Relaxed point defects in MgAl2O4 (P4122)

Each is one defect in a periodic cell, named by the atoms that it adds and removes. Nearby atoms may have rearranged, and its site needn't be the most stable one. Unless it was free, the lattice is the bulk crystal's, which may come from another functional.

Al in place of one Mg atom (Al81Mg39O160, charge +1), relaxed in r2SCAN:
280
Lattice="5.6933 11.3867 -8.006 5.6933 11.3867 8.006 11.3867 -5.6933 -8.006" pbc="T T T"
O 17.041 7.193 -14.09
Mg 15.663 5.686 -13.994
O 15.573 2.897 -12.104
O 12.901 5.629 -12.057
O 15.59 8.57 -12.116
Al 14.232 4.284 -12.006
O 15.577 5.636 -11.97
Mg 17.078 9.981 -12.002
O 12.899 8.589 -11.919
Al 15.631 7.136 -10.995
O 11.448 1.505 -10.051
O 14.184 4.187 -10.104
O 11.451 7.201 -10.053
O 14.186 9.875 -10.107
Mg 12.795 0.004 -10.011
Al 12.791 2.845 -10.007
O 11.45 4.18 -9.964
Mg 12.793 5.689 -10.006
O 17.143 7.2 -10.048
Al 12.793 8.536 -10.006
Al 18.483 8.536 -10.008
O 11.451 9.874 -9.964
O 17.141 9.873 -9.965
Mg 18.487 11.384 -10.007
O 14.182 1.502 -9.912
O 14.181 7.194 -9.911
O 19.876 12.892 -9.912
Al 9.937 4.241 -9.007
Al 15.632 4.243 -9.005
Al 9.943 9.925 -9.01
Al 15.631 9.934 -9.005
O 12.893 2.79 -8.099
O 9.876 5.752 -8.05
O 7.198 8.504 -8.101
O 12.893 8.485 -8.099
O 9.841 11.44 -8.053
O 18.584 14.176 -8.1
Al 11.387 -4.283 -8.006
O 9.879 0.048 -8.047
O 12.895 0.049 -7.964
Mg 11.387 1.406 -8.005
Al 14.235 1.405 -8.005
O 12.898 5.752 -7.96
O 15.571 5.753 -8.049
Al 8.542 7.095 -8.005
Mg 11.389 7.095 -8.005
Al 14.234 7.094 -8.003
Mg 17.08 7.098 -8.006
O 12.89 11.444 -7.961
O 15.567 11.444 -8.049
O 18.59 11.446 -7.962
O 7.1 11.512 -7.955
Mg 11.382 12.788 -8.008
Al 14.23 12.788 -8.005
Mg 17.076 12.789 -8.006
Al 19.924 12.789 -8.007
O 9.882 2.79 -7.911
O 15.575 2.794 -7.91
O 9.884 8.484 -7.912
O 15.574 8.486 -7.91
O 15.572 14.178 -7.911
O 21.269 14.197 -7.91
Al 12.824 -1.443 -6.993
Al 7.141 4.245 -7.004
Al 12.837 4.241 -7.003
Al 7.126 9.939 -7
Al 12.837 9.932 -7.003
Al 18.527 9.935 -7.007
Al 18.524 15.619 -7.003
O 8.591 1.502 -6.1
O 14.283 1.503 -6.099
O 8.591 7.2 -6.1
O 14.287 7.195 -6.095
O 11.322 9.876 -6.05
O 8.584 12.885 -6.113
O 14.282 12.887 -6.099
O 19.978 12.892 -6.1
O 11.319 15.566 -6.054
O 17.017 15.568 -6.05
Al 9.973 -2.839 -5.997
O 11.316 -1.521 -6.045
Mg 9.978 0.004 -5.999
O 11.326 1.506 -5.959
Al 9.982 2.846 -6.004
O 11.326 4.18 -6.047
Mg 9.98 5.691 -6.003
Mg 15.674 5.69 -6.004
O 5.63 7.206 -5.961
O 11.326 7.201 -5.958
O 17.017 7.2 -5.964
Al 4.286 8.535 -6.001
Al 9.983 8.537 -6.006
Al 15.677 8.535 -6.004
O 5.622 9.884 -6.047
O 17.017 9.873 -6.047
Mg 9.981 11.383 -6.002
Mg 15.67 11.383 -6.004
O 11.319 12.894 -5.966
O 17.016 12.892 -5.959
Al 9.984 14.232 -6.004
Al 15.672 14.23 -6.005
Mg 15.672 17.078 -6.004
O 8.598 -1.515 -5.925
O 8.591 4.186 -5.909
O 14.287 4.187 -5.905
O 8.581 9.89 -5.922
O 14.287 9.873 -5.903
O 14.283 15.572 -5.911
O 19.98 15.578 -5.916
Al 7.141 1.448 -5.004
Al 12.837 1.45 -5
Al 7.143 7.14 -5.004
Al 12.837 7.139 -5.003
Al 7.149 12.832 -5.016
Al 12.833 12.832 -5.005
Al 18.527 12.832 -5.004
Al 18.531 18.526 -5.004
O 7.205 -0.068 -4.052
O 4.18 2.897 -4.093
O 9.882 2.895 -4.097
O 15.577 2.898 -4.095
O 9.879 8.593 -4.101
O 15.586 8.58 -4.083
O 7.19 11.329 -4.06
O 9.875 14.281 -4.103
O 15.574 14.282 -4.098
Mg 5.693 -1.41 -4.003
Al 8.539 -1.407 -4.002
O 9.875 -0.069 -3.959
O 12.895 -0.067 -4.05
Mg 5.694 4.284 -4.003
Al 8.541 4.287 -4.002
Mg 11.388 4.283 -4.001
Al 14.238 4.287 -3.999
O 4.18 5.627 -3.954
O 7.204 5.629 -4.048
O 9.88 5.629 -3.957
O 12.903 5.629 -4.042
Mg 5.691 9.971 -3.997
Al 8.537 9.981 -4.006
Mg 11.386 9.977 -4.003
Al 14.234 9.98 -4.002
Mg 17.081 9.981 -4.009
O 9.872 11.323 -3.963
O 12.896 11.32 -4.046
O 15.571 11.318 -3.954
O 18.591 11.318 -4.046
Al 8.538 15.673 -4.004
Mg 11.386 15.671 -4.005
Al 14.232 15.673 -4.004
Mg 17.079 15.67 -4.003
O 9.874 17.014 -3.961
O 12.896 17.016 -4.048
O 15.571 17.015 -3.959
O 7.197 2.894 -3.907
O 12.898 2.899 -3.902
O 15.584 5.634 -3.946
O 7.198 8.592 -3.912
O 12.897 8.587 -3.903
O 7.186 14.275 -3.923
O 12.889 14.282 -3.91
O 18.586 14.282 -3.91
Al 4.243 1.447 -3.003
Al 9.936 1.446 -3.001
Al 4.246 7.141 -3
Al 9.94 7.142 -3.003
Al 15.625 7.138 -2.991
Al 9.937 12.834 -3.002
Al 15.63 12.835 -3.003
Al 9.938 18.525 -3.003
Al 15.632 18.525 -3.002
O 2.787 4.178 -2.081
O 8.489 4.185 -2.095
O 14.194 4.197 -2.083
O 8.488 9.883 -2.101
O 14.188 9.874 -2.089
O 8.485 15.569 -2.102
O 14.181 15.573 -2.097
Mg 7.103 -0.003 -2.003
O 5.749 1.505 -2.042
O 11.449 1.507 -2.047
Al 7.099 2.844 -2.001
Al 12.791 2.844 -1.998
O 5.756 4.182 -1.957
O 11.454 4.183 -1.952
Mg 7.104 5.693 -2.002
Mg 12.792 5.69 -2.004
O 5.758 7.202 -2.047
O 11.454 7.203 -2.042
Al 7.1 8.539 -2.001
Al 12.79 8.54 -2.003
Al 18.494 8.547 -2.009
O 5.755 9.875 -1.957
O 11.452 9.873 -1.954
O 17.15 9.865 -1.96
Mg 7.1 11.385 -2.002
Mg 12.793 11.387 -2.002
O 11.448 12.895 -2.047
Al 12.79 14.233 -2.002
O 11.447 15.57 -1.959
Mg 12.794 17.078 -2.001
O 11.449 18.593 -2.045
Al 12.795 19.921 -2.005
O 2.78 1.506 -1.897
O 8.486 1.501 -1.907
O 8.492 7.199 -1.908
O 14.189 7.193 -1.893
O 17.118 7.192 -1.923
O 8.486 12.891 -1.911
O 14.182 12.889 -1.905
O 14.182 18.587 -1.905
Al 9.938 4.241 -1
Al 15.649 4.246 -1.005
Al 4.251 4.252 -1.001
Al 9.936 9.938 -1.002
Al 15.642 9.943 -1.013
Al 9.936 15.631 -1.003
O 1.413 2.739 -0.073
O 7.192 2.791 -0.095
O 15.675 5.82 -0.051
O 7.202 8.488 -0.096
O 12.919 8.491 -0.089
O 7.198 14.18 -0.096
O 12.891 14.183 -0.094
Al 2.855 1.406 -0.002
O 12.932 5.747 0.046
O 4.185 5.757 -0.044
O 7.206 5.754 0.044
O 9.884 5.755 -0.045
Mg 5.697 7.101 0.001
Al 8.543 7.096 -0.001
Mg 11.391 7.097 0.001
Al 14.225 7.1 0.002
O 7.204 11.448 0.043
O 9.877 11.449 -0.046
O 12.895 11.451 0.044
Al 8.54 12.79 -0.003
Mg 11.385 12.797 -0.001
Al 14.232 12.793 0
O 9.876 17.145 -0.046
O 12.895 17.146 0.046
Mg 11.386 18.489 0
O 4.161 2.796 0.089
O 15.667 8.431 0.073
O 9.887 8.488 0.094
O 9.879 14.184 0.094
Al 7.143 4.243 0.999
Al 7.142 9.937 0.998
Al 12.829 9.946 1.002
O 8.595 7.198 1.906
O 14.301 7.199 1.897
O 8.591 12.891 1.905
Mg 4.287 5.693 2.001
O 5.632 7.202 2.047
O 11.332 7.201 2.041
Al 4.289 8.538 2.002
Al 9.982 8.538 2
O 5.633 9.875 1.958
O 11.323 9.876 1.958
Mg 9.979 11.386 2
O 11.322 12.896 2.047
Al 9.982 14.232 2
O 11.321 15.57 1.958
Mg 9.978 17.078 2.002
O 2.891 4.18 2.089
O 8.59 9.882 2.097
O 8.587 15.571 2.101
Al 7.144 7.139 3.001
Al 7.142 12.83 2.99
O 9.883 8.589 3.909
Mg 5.697 9.97 3.997
Al 8.542 9.977 4
O 7.196 11.33 3.965
O 9.872 11.323 4.05
Al 8.54 15.674 4.003
O 7.202 8.591 4.098
O 7.184 14.264 4.111
O 8.487 9.885 5.916
O 5.766 9.884 6.048
Mg 7.112 11.379 5.989

Mg in place of one Al atom (Al79Mg41O160, charge -1), loosely relaxed in r2SCAN:
280
Lattice="5.6933 11.3867 -8.006 5.6933 11.3867 8.006 11.3867 -5.6933 -8.006" pbc="T T T"
Mg 15.663 5.703 -14.016
O 16.899 7.209 -14.046
O 15.574 2.896 -12.101
O 15.568 8.598 -12.101
Al 14.238 4.294 -12.008
O 12.891 5.629 -12.049
O 15.565 5.627 -11.959
Mg 17.087 9.985 -12.003
O 12.888 8.59 -11.914
Al 15.643 7.145 -11.016
O 11.45 1.511 -10.052
O 14.179 4.187 -10.098
O 11.449 7.201 -10.053
O 14.181 9.883 -10.1
Mg 12.796 0 -10.006
Al 12.793 2.847 -10.006
O 11.451 4.184 -9.963
Mg 12.798 5.695 -10.008
O 17.143 7.21 -10.046
Al 12.797 8.538 -10.011
Al 18.489 8.561 -10.01
O 11.454 9.869 -9.972
Mg 18.492 11.393 -10.002
O 14.183 1.507 -9.913
O 14.186 7.199 -9.915
O 17.135 9.902 -9.931
O 19.877 12.902 -9.907
Al 9.94 4.246 -9.007
Al 15.63 4.243 -9.002
Al 9.943 9.932 -9.017
Al 15.626 9.943 -8.998
O 9.877 0.069 -8.056
O 12.891 2.796 -8.1
O 9.877 5.756 -8.052
O 7.2 8.493 -8.099
O 12.892 8.489 -8.101
O 9.901 11.44 -8.083
O 18.586 14.187 -8.099
Mg 11.379 -4.281 -7.998
O 12.897 0.062 -7.961
Mg 11.389 1.405 -8.006
Al 14.233 1.402 -8.004
O 12.897 5.757 -7.962
O 15.569 5.756 -8.047
Al 8.539 7.102 -8.006
Mg 11.388 7.101 -8.007
Al 14.236 7.1 -8.01
Mg 17.081 7.103 -8.013
O 7.209 11.449 -7.968
O 12.905 11.449 -7.968
O 15.569 11.454 -8.042
O 18.593 11.46 -7.951
Mg 11.393 12.796 -8.012
Al 14.238 12.793 -8.004
Mg 17.081 12.797 -8.004
Al 19.931 12.795 -8.002
O 9.882 2.796 -7.914
O 15.57 2.795 -7.907
O 9.884 8.484 -7.917
O 15.571 8.49 -7.906
O 15.579 14.186 -7.91
O 21.268 14.184 -7.911
Al 12.837 -1.456 -6.999
Al 7.144 4.244 -7.006
Al 12.836 4.246 -7.007
Al 7.144 9.95 -6.997
Al 12.835 9.941 -7.008
Al 18.53 9.941 -7.007
Al 18.528 15.638 -7.007
O 8.708 12.895 -6.182
O 11.32 -1.499 -6.053
O 8.593 1.505 -6.101
O 14.283 1.51 -6.099
O 11.325 4.186 -6.051
O 8.593 7.192 -6.103
O 14.284 7.2 -6.1
O 5.627 9.874 -6.052
O 11.327 9.875 -6.051
O 14.294 12.894 -6.095
O 19.982 12.898 -6.095
Al 9.977 -2.856 -6.019
Mg 9.982 -0.003 -6.007
O 11.324 1.516 -5.965
Al 9.984 2.847 -6.007
Mg 9.98 5.694 -6.006
Mg 15.674 5.695 -6.005
O 5.632 7.2 -5.96
O 11.323 7.204 -5.964
O 17.018 7.204 -5.96
Al 4.294 8.546 -6.003
Al 9.977 8.545 -6.005
Al 15.676 8.541 -6.004
O 17.019 9.879 -6.049
Mg 9.985 11.394 -6.011
Mg 15.676 11.389 -6.003
O 11.361 12.899 -5.972
O 17.021 12.901 -5.957
Al 9.982 14.221 -6.019
Al 15.677 14.234 -6.003
O 11.325 15.572 -6.047
O 17.018 15.571 -6.046
Mg 15.668 17.077 -6.002
O 8.588 -1.502 -5.912
O 8.594 4.186 -5.913
O 14.284 4.19 -5.91
O 8.598 9.873 -5.914
O 14.285 9.884 -5.911
O 14.283 15.573 -5.908
O 19.974 15.575 -5.909
Al 7.145 1.444 -5.005
Al 12.834 1.459 -5.006
Al 7.144 7.131 -5.006
Al 12.833 7.145 -5.007
Mg 7.141 12.834 -5.004
Al 12.845 12.837 -5.002
Al 18.532 12.838 -5.003
Al 18.517 18.527 -5.002
O 4.191 2.897 -4.098
O 9.885 2.898 -4.099
O 15.573 2.898 -4.097
O 7.206 5.619 -4.053
O 12.895 5.635 -4.051
O 9.884 8.587 -4.098
O 15.574 8.592 -4.098
O 9.888 14.285 -4.097
O 15.576 14.284 -4.095
Mg 5.695 -1.408 -4.005
Al 8.546 -1.41 -4.005
O 7.206 -0.066 -4.05
O 9.876 -0.058 -3.96
O 12.899 -0.026 -4.036
Mg 5.697 4.282 -4.005
Al 8.543 4.287 -4.005
Mg 11.386 4.29 -4.004
Al 14.231 4.292 -4.002
O 4.187 5.632 -3.959
O 9.877 5.632 -3.961
O 15.569 5.633 -3.959
Mg 5.702 9.971 -3.996
Al 8.53 9.977 -3.99
Mg 11.383 9.983 -4.005
Al 14.232 9.983 -4.004
Mg 17.082 9.979 -4.004
O 7.208 11.205 -3.968
O 9.887 11.321 -3.956
O 12.901 11.325 -4.047
O 15.572 11.326 -3.96
O 18.592 11.326 -4.048
Al 8.528 15.675 -3.988
Mg 11.38 15.666 -4.002
Al 14.232 15.674 -4.001
Mg 17.08 15.672 -4.001
O 9.879 17.018 -3.957
O 12.895 17.015 -4.044
O 15.568 17.016 -3.956
O 7.206 2.894 -3.914
O 12.889 2.908 -3.912
O 7.203 8.545 -3.896
O 12.889 8.594 -3.914
O 12.898 14.286 -3.905
O 18.587 14.287 -3.907
O 7.202 14.402 -3.826
Al 4.248 1.448 -3
Al 9.943 1.448 -3.001
Al 4.25 7.143 -3
Al 9.932 7.143 -3.001
Al 15.628 7.144 -2.999
Al 9.93 12.836 -3.009
Al 15.633 12.835 -3.001
Al 9.935 18.526 -3.001
Al 15.63 18.528 -3.002
O 5.767 1.51 -2.057
O 2.798 4.195 -2.105
O 8.495 4.185 -2.099
O 14.181 4.19 -2.1
O 8.504 9.85 -2.069
O 14.178 9.888 -2.104
O 8.512 15.609 -2.057
O 14.184 15.575 -2.093
Mg 7.103 -0.003 -2.005
O 11.451 1.519 -2.04
Al 7.102 2.848 -2.006
Al 12.792 2.852 -2.003
O 5.763 4.188 -1.97
O 11.447 4.187 -1.96
Mg 7.104 5.689 -2.004
Mg 12.791 5.695 -2.005
O 5.756 7.192 -2.037
O 11.445 7.204 -2.047
O 17.142 7.205 -2.048
Al 7.101 8.534 -1.998
Al 12.787 8.544 -2.007
Al 18.487 8.541 -1.997
O 11.45 9.879 -1.957
O 17.142 9.882 -1.963
Mg 7.105 11.379 -2.009
Mg 12.79 11.389 -2.004
O 11.448 12.898 -2.046
Al 12.788 14.233 -2.001
O 11.456 15.573 -1.95
Mg 12.794 17.081 -2.001
O 11.449 18.591 -2.045
Al 12.79 19.929 -1.998
O 2.797 1.507 -1.913
O 8.493 1.505 -1.908
O 8.489 7.183 -1.897
O 14.171 7.201 -1.916
O 5.751 9.858 -1.936
O 8.495 12.896 -1.898
O 14.182 12.893 -1.908
O 14.181 18.584 -1.908
Al 9.939 4.245 -1
Al 15.629 4.245 -1.004
Al 4.252 4.255 -1.015
Al 9.944 9.933 -0.992
Al 15.627 9.946 -1.011
Al 9.95 15.638 -0.985
O 1.511 2.802 -0.104
O 7.209 2.796 -0.101
O 15.55 5.753 -0.065
O 7.198 8.477 -0.086
O 12.876 8.49 -0.104
O 7.201 14.183 -0.088
O 12.894 14.181 -0.094
Al 2.867 1.408 0.002
O 4.183 5.76 -0.047
O 7.203 5.751 0.046
O 9.875 5.751 -0.038
O 12.884 5.756 0.036
Mg 5.691 7.098 0.005
Al 8.54 7.094 0.006
Mg 11.38 7.1 0.002
Al 14.227 7.103 -0.003
O 7.204 11.449 0.047
O 9.881 11.447 -0.038
O 12.897 11.448 0.043
Al 8.542 12.793 -0.005
Mg 11.387 12.793 -0.002
Al 14.234 12.79 -0.001
O 12.898 17.142 0.045
O 9.888 17.151 -0.031
Mg 11.391 18.495 0.004
O 4.223 2.817 0.056
O 9.882 8.484 0.102
O 15.544 8.506 0.067
O 9.889 14.183 0.104
Al 7.138 4.24 1.001
Al 7.142 9.935 0.997
Al 12.836 9.934 0.998
O 8.586 7.194 1.914
O 14.238 7.203 1.895
O 8.593 12.891 1.908
Mg 4.279 5.687 2.003
O 5.627 7.201 2.049
Al 4.288 8.538 2.002
Al 9.979 8.536 2.002
O 5.631 9.876 1.957
O 11.324 9.874 1.957
Mg 9.979 11.385 2.003
O 11.326 12.894 2.047
Al 9.983 14.232 2.003
O 11.327 15.569 1.957
Mg 9.981 17.082 2.005
O 2.898 4.194 2.096
O 11.312 7.199 2.052
O 8.59 9.879 2.097
O 8.593 15.576 2.096
Al 7.137 7.139 3.005
Al 7.144 12.837 3.002
O 9.88 8.59 3.909
Mg 5.692 9.98 4.003
Al 8.539 9.982 4.003
O 7.202 11.325 3.958
O 9.878 11.323 4.048
Al 8.542 15.676 4.001
O 7.196 8.59 4.098
O 7.2 14.286 4.097
O 8.488 9.877 5.905
O 5.754 9.877 6.045
Mg 7.103 11.388 6.011
